Relaxed structures from a DFT study of one Ag atom on free-standing monolayer 1H-WSe2 with two Se vacancies, one in each face and as close as they can be

They can include metastable forms and reference structures, such as a clean host or a free molecule. Learned potentials proposed many of the starting structures, and made any amorphous part.

A slab (AgSe52W27, net moment 1 μB), relaxed in r2SCAN+rVV10:
80
Lattice="14.8463 8.5715 0 -14.8463 8.5715 0 0 0 17" pbc="T T F"
Se -1.61 2.781 6.535
Se 4.916 2.839 6.535
Se -4.934 2.851 6.532
Se -6.607 5.718 6.529
Se -3.295 5.696 6.53
Se -0.004 5.69 6.534
Se 3.28 5.673 6.532
Se 6.604 5.711 6.531
Se 9.941 5.739 6.538
Se -8.297 8.576 6.532
Se -4.956 8.579 6.53
Se -1.652 8.57 6.529
Se 1.65 8.563 6.529
Se 4.954 8.563 6.53
Se 8.291 8.575 6.531
Se -6.599 11.435 6.53
Se 0.001 11.441 6.531
Se 3.286 11.442 6.529
Se 6.597 11.428 6.529
Se -3.277 11.461 6.53
Se 4.921 14.297 6.535
Se 1.599 14.355 6.536
Se 1.57 2.732 6.555
Se -11.706 8.57 6.56
Se 11.694 8.6 6.565
Se -1.557 14.39 6.562
W 1.385 0.822 8.225
W -1.427 0.939 8.222
W -6.596 3.81 8.192
W -3.285 3.788 8.198
W -0.02 3.781 8.211
W 3.261 3.762 8.2
W 6.587 3.803 8.192
W 4.94 6.649 8.19
W -8.267 6.669 8.194
W -4.948 6.665 8.19
W -1.651 6.658 8.194
W 1.643 6.651 8.194
W 8.269 6.67 8.193
W -9.961 9.516 8.2
W -6.621 9.525 8.19
W -3.298 9.541 8.19
W 0.001 9.524 8.192
W 3.299 9.526 8.19
W 6.616 9.518 8.19
W 9.946 9.531 8.199
W -4.936 12.396 8.193
W -1.621 12.415 8.198
W 1.637 12.402 8.198
W 4.94 12.385 8.194
W 3.257 15.236 8.21
W -3.242 15.267 8.208
W 0.081 15.425 8.22
Se -4.956 8.579 9.848
Se 4.954 8.563 9.848
Se -1.629 2.812 9.886
Se 1.589 2.765 9.867
Se 4.927 2.845 9.857
Se -4.944 2.857 9.858
Se -6.604 5.719 9.854
Se -3.3 5.705 9.857
Se -0.004 5.707 9.865
Se 3.286 5.683 9.856
Se 6.602 5.712 9.852
Se 9.927 5.731 9.857
Se -11.668 8.569 9.862
Se -8.285 8.576 9.856
Se -1.654 8.573 9.853
Se 1.651 8.566 9.854
Se 8.281 8.574 9.856
Se 11.661 8.598 9.855
Se -6.6 11.433 9.851
Se 0.001 11.43 9.858
Se 3.291 11.434 9.857
Se 6.598 11.426 9.853
Se -3.282 11.453 9.856
Se 1.615 14.325 9.883
Se 4.936 14.288 9.863
Se -1.573 14.362 9.858
Ag -0.028 17.122 10.471

A slab (AgSe52W27, net moment 1 μB), relaxed in r2SCAN+rVV10:
80
Lattice="14.8463 8.5715 0 -14.8463 8.5715 0 0 0 17" pbc="T T F"
Se -1.59 2.788 6.542
Se 1.587 2.788 6.542
Se -4.925 2.868 6.535
Se 4.922 2.868 6.535
Se -6.608 5.739 6.531
Se -3.29 5.71 6.532
Se -0.001 5.718 6.536
Se 3.287 5.71 6.532
Se 6.606 5.739 6.531
Se -9.937 5.757 6.537
Se 9.934 5.757 6.537
Se -8.299 8.6 6.532
Se -4.959 8.595 6.531
Se -1.654 8.589 6.529
Se 1.651 8.589 6.529
Se 4.957 8.595 6.531
Se 8.297 8.6 6.532
Se -6.6 11.455 6.53
Se -3.284 11.473 6.53
Se -0.001 11.46 6.53
Se 3.281 11.473 6.53
Se 6.598 11.455 6.53
Se -1.58 14.388 6.547
Se 1.577 14.388 6.548
Se -11.713 8.611 6.568
Se 11.711 8.611 6.568
W -1.384 0.93 8.225
W 1.383 0.93 8.225
W -6.592 3.83 8.193
W -3.273 3.801 8.201
W -0.001 3.811 8.214
W 3.271 3.801 8.201
W 6.589 3.83 8.193
W -11.605 6.7 8.209
W -8.271 6.694 8.194
W -4.947 6.681 8.191
W -1.649 6.679 8.196
W 1.646 6.679 8.196
W 4.945 6.682 8.191
W 8.269 6.694 8.194
W 11.603 6.7 8.209
W -9.959 9.548 8.2
W -6.622 9.545 8.191
W -0.001 9.546 8.192
W 6.62 9.545 8.191
W 9.957 9.547 8.2
W -3.301 9.556 8.19
W 3.299 9.556 8.191
W -4.94 12.415 8.193
W -1.63 12.427 8.197
W 1.627 12.428 8.197
W 4.937 12.415 8.193
W -0.002 15.432 8.219
Se -4.959 8.595 9.849
Se 4.956 8.595 9.849
Se -1.609 2.82 9.883
Se 1.606 2.82 9.883
Se -4.936 2.874 9.859
Se 4.934 2.874 9.859
Se -9.923 5.748 9.86
Se -6.606 5.739 9.853
Se -3.296 5.719 9.858
Se -0.001 5.736 9.868
Se 3.293 5.719 9.858
Se 6.604 5.739 9.853
Se 9.921 5.748 9.86
Se -11.677 8.609 9.854
Se -8.288 8.599 9.856
Se -1.655 8.593 9.855
Se 1.653 8.593 9.855
Se 8.286 8.599 9.856
Se 11.675 8.609 9.854
Se -6.6 11.453 9.853
Se -3.289 11.466 9.856
Se -0.001 11.451 9.858
Se 3.286 11.466 9.856
Se 6.598 11.453 9.852
Se -1.595 14.36 9.871
Se 1.592 14.361 9.87
Ag -0.001 17.133 10.471

A slab (AgSe52W27, net moment 1 μB), relaxed in r2SCAN+rVV10:
80
Lattice="14.8463 8.5715 0 -14.8463 8.5715 0 0 0 17" pbc="T T F"
Se 3.259 5.893 6.734
Se -8.112 8.448 6.733
Se 1.595 2.973 6.824
Se -6.554 5.633 6.813
Se -3.271 5.628 6.821
Se -0.026 5.736 6.839
Se 6.52 5.671 6.826
Se 9.817 5.669 6.826
Se -11.47 8.467 6.822
Se -4.917 8.521 6.82
Se 8.222 8.531 6.813
Se 11.545 8.48 6.792
Se -1.666 8.576 6.809
Se 4.92 8.625 6.82
Se 1.601 8.651 6.813
Se -6.675 11.384 6.826
Se -3.348 11.428 6.813
Se 6.593 11.413 6.809
Se 9.925 11.359 6.821
Se -0.048 11.489 6.82
Se 3.237 11.499 6.821
Se -1.731 14.333 6.791
Se 4.954 14.254 6.841
Se -1.588 2.628 6.883
Se 4.775 2.757 6.927
Se 1.481 14.457 6.884
W -3.271 3.708 8.493
W -0.064 3.829 8.511
W 6.513 3.761 8.49
W 3.172 4.173 8.502
W -8.181 6.607 8.49
W -4.917 6.598 8.48
W 8.173 6.63 8.485
W 11.464 6.62 8.501
W -1.669 6.67 8.486
W 4.898 6.714 8.484
W 1.629 6.755 8.49
W -9.644 9.233 8.502
W 13.169 9.201 8.518
W -6.582 9.458 8.484
W -3.303 9.519 8.478
W 6.59 9.524 8.478
W 9.884 9.456 8.484
W -0.049 9.575 8.48
W 3.255 9.587 8.48
W -11.998 10.214 8.539
W -5.019 12.336 8.485
W 8.267 12.315 8.48
W -1.716 12.406 8.484
W 4.94 12.363 8.486
W 1.575 12.458 8.493
W 3.281 15.178 8.511
W -0.296 15.38 8.518
Ag -14.123 8.987 9.693
Se -1.625 2.665 10.144
Se 4.785 2.763 10.077
Se -3.277 5.638 10.148
Se 6.52 5.678 10.146
Se -4.911 8.52 10.14
Se 4.922 8.631 10.14
Se -6.669 11.38 10.146
Se 9.913 11.36 10.147
Se -0.052 11.478 10.147
Se 3.243 11.488 10.148
Se 1.494 14.406 10.144
Se -6.547 5.628 10.152
Se 9.806 5.662 10.157
Se -0.033 5.762 10.155
Se 3.267 5.92 10.247
Se -8.085 8.441 10.247
Se 8.214 8.535 10.15
Se 11.513 8.494 10.195
Se -1.668 8.583 10.151
Se 1.6 8.66 10.151
Se -3.348 11.42 10.15
Se 6.597 11.408 10.151
Se 4.972 14.235 10.154
Se -1.734 14.298 10.195
Se 1.613 3.056 10.265
Se -11.387 8.442 10.267

A slab (AgSe52W27, net moment 1 μB), relaxed in r2SCAN+rVV10:
80
Lattice="14.8463 8.5715 0 -14.8463 8.5715 0 0 0 17" pbc="T T F"
Se 1.613 3.056 6.735
Se -11.386 8.442 6.733
Se -6.547 5.628 6.848
Se 9.806 5.662 6.842
Se -0.034 5.762 6.844
Se 3.266 5.92 6.753
Se -8.084 8.441 6.753
Se 8.214 8.535 6.849
Se 11.513 8.493 6.805
Se -1.668 8.583 6.849
Se 1.6 8.66 6.848
Se -3.347 11.42 6.85
Se 6.597 11.408 6.848
Se 4.972 14.235 6.847
Se -1.734 14.299 6.805
Se -1.625 2.665 6.855
Se 4.786 2.763 6.923
Se -3.277 5.638 6.851
Se 6.52 5.678 6.853
Se -4.91 8.521 6.86
Se 4.922 8.63 6.86
Se -6.669 11.38 6.853
Se 9.913 11.36 6.852
Se -0.052 11.478 6.853
Se 3.242 11.488 6.851
Se 1.494 14.407 6.856
Ag -14.122 8.987 7.304
W -3.272 3.709 8.507
W -0.064 3.829 8.489
W 6.513 3.761 8.509
W 3.171 4.173 8.497
W -8.181 6.606 8.51
W -4.917 6.598 8.519
W 8.172 6.629 8.514
W 11.464 6.62 8.499
W -1.669 6.67 8.514
W 4.898 6.714 8.516
W 1.629 6.755 8.51
W -9.643 9.232 8.498
W 13.169 9.202 8.481
W -6.582 9.458 8.516
W -3.303 9.519 8.522
W 6.59 9.524 8.521
W 9.883 9.456 8.515
W -0.049 9.575 8.52
W 3.255 9.587 8.519
W -11.998 10.213 8.462
W -5.019 12.336 8.514
W 8.266 12.315 8.52
W -1.715 12.406 8.516
W 4.94 12.363 8.514
W 1.575 12.458 8.507
W 3.281 15.178 8.489
W -0.296 15.381 8.483
Se -1.589 2.628 10.117
Se 4.775 2.757 10.073
Se 1.481 14.457 10.117
Se 1.594 2.973 10.175
Se -6.554 5.633 10.187
Se -3.271 5.628 10.178
Se -0.026 5.736 10.16
Se 6.52 5.671 10.174
Se 9.816 5.669 10.174
Se -11.469 8.467 10.178
Se -4.916 8.521 10.18
Se 8.222 8.531 10.186
Se 11.544 8.48 10.207
Se -1.666 8.576 10.19
Se 4.919 8.625 10.18
Se 1.601 8.651 10.186
Se -6.675 11.384 10.174
Se -3.348 11.429 10.187
Se 6.593 11.413 10.19
Se 9.925 11.359 10.179
Se -0.048 11.489 10.179
Se 3.237 11.499 10.178
Se -1.731 14.333 10.21
Se 4.954 14.254 10.159
Se 3.259 5.892 10.266
Se -8.112 8.448 10.267

A slab (Se52W27), relaxed in r2SCAN+rVV10:
79
Lattice="14.8463 8.5715 0 -14.8463 8.5715 0 0 0 17" pbc="T T F"
Se -1.595 2.727 6.846
Se 1.593 2.726 6.846
Se -4.935 2.848 6.837
Se 4.933 2.849 6.837
Se -9.931 5.733 6.839
Se -6.605 5.717 6.84
Se -3.287 5.679 6.838
Se -0.001 5.677 6.839
Se 3.285 5.678 6.838
Se 6.604 5.717 6.84
Se 9.929 5.733 6.839
Se -11.69 8.589 6.846
Se -8.287 8.578 6.838
Se -4.95 8.572 6.842
Se -1.65 8.565 6.84
Se 1.648 8.565 6.84
Se 4.948 8.571 6.842
Se 8.285 8.578 6.838
Se 11.688 8.589 6.846
Se -6.594 11.433 6.84
Se -0.001 11.446 6.837
Se 6.592 11.433 6.84
Se -3.276 11.458 6.838
Se 3.274 11.458 6.838
Se -1.565 14.399 6.846
Se 1.563 14.399 6.846
W -1.403 0.81 8.5
W 1.4 0.809 8.5
W -0.001 3.749 8.5
W -6.595 3.807 8.5
W -3.273 3.76 8.5
W 3.271 3.759 8.5
W 6.594 3.807 8.5
W -1.646 6.645 8.5
W 1.644 6.646 8.5
W -11.601 6.698 8.5
W -8.27 6.673 8.5
W -4.941 6.654 8.5
W 4.939 6.654 8.5
W 8.268 6.673 8.5
W 11.6 6.698 8.5
W -9.956 9.525 8.5
W -6.615 9.523 8.5
W -3.293 9.538 8.5
W -0.001 9.529 8.5
W 3.292 9.538 8.5
W 6.613 9.523 8.5
W 9.954 9.525 8.5
W -4.934 12.396 8.5
W -1.621 12.43 8.5
W 1.619 12.429 8.5
W 4.932 12.396 8.5
W -0.001 15.523 8.5
Se -1.595 2.727 10.153
Se 1.593 2.726 10.153
Se -4.935 2.848 10.163
Se 4.933 2.848 10.163
Se -9.931 5.733 10.161
Se -6.605 5.717 10.161
Se -3.287 5.678 10.162
Se -0.001 5.676 10.161
Se 3.285 5.678 10.162
Se 6.604 5.717 10.161
Se 9.93 5.734 10.161
Se -11.69 8.589 10.153
Se -8.287 8.578 10.162
Se -4.95 8.572 10.158
Se -1.65 8.565 10.161
Se 1.648 8.565 10.161
Se 4.948 8.571 10.158
Se 8.285 8.578 10.162
Se 11.688 8.589 10.154
Se -6.594 11.433 10.161
Se -0.001 11.446 10.163
Se 6.592 11.433 10.161
Se -3.276 11.458 10.162
Se 3.274 11.458 10.162
Se -1.564 14.399 10.154
Se 1.563 14.399 10.153
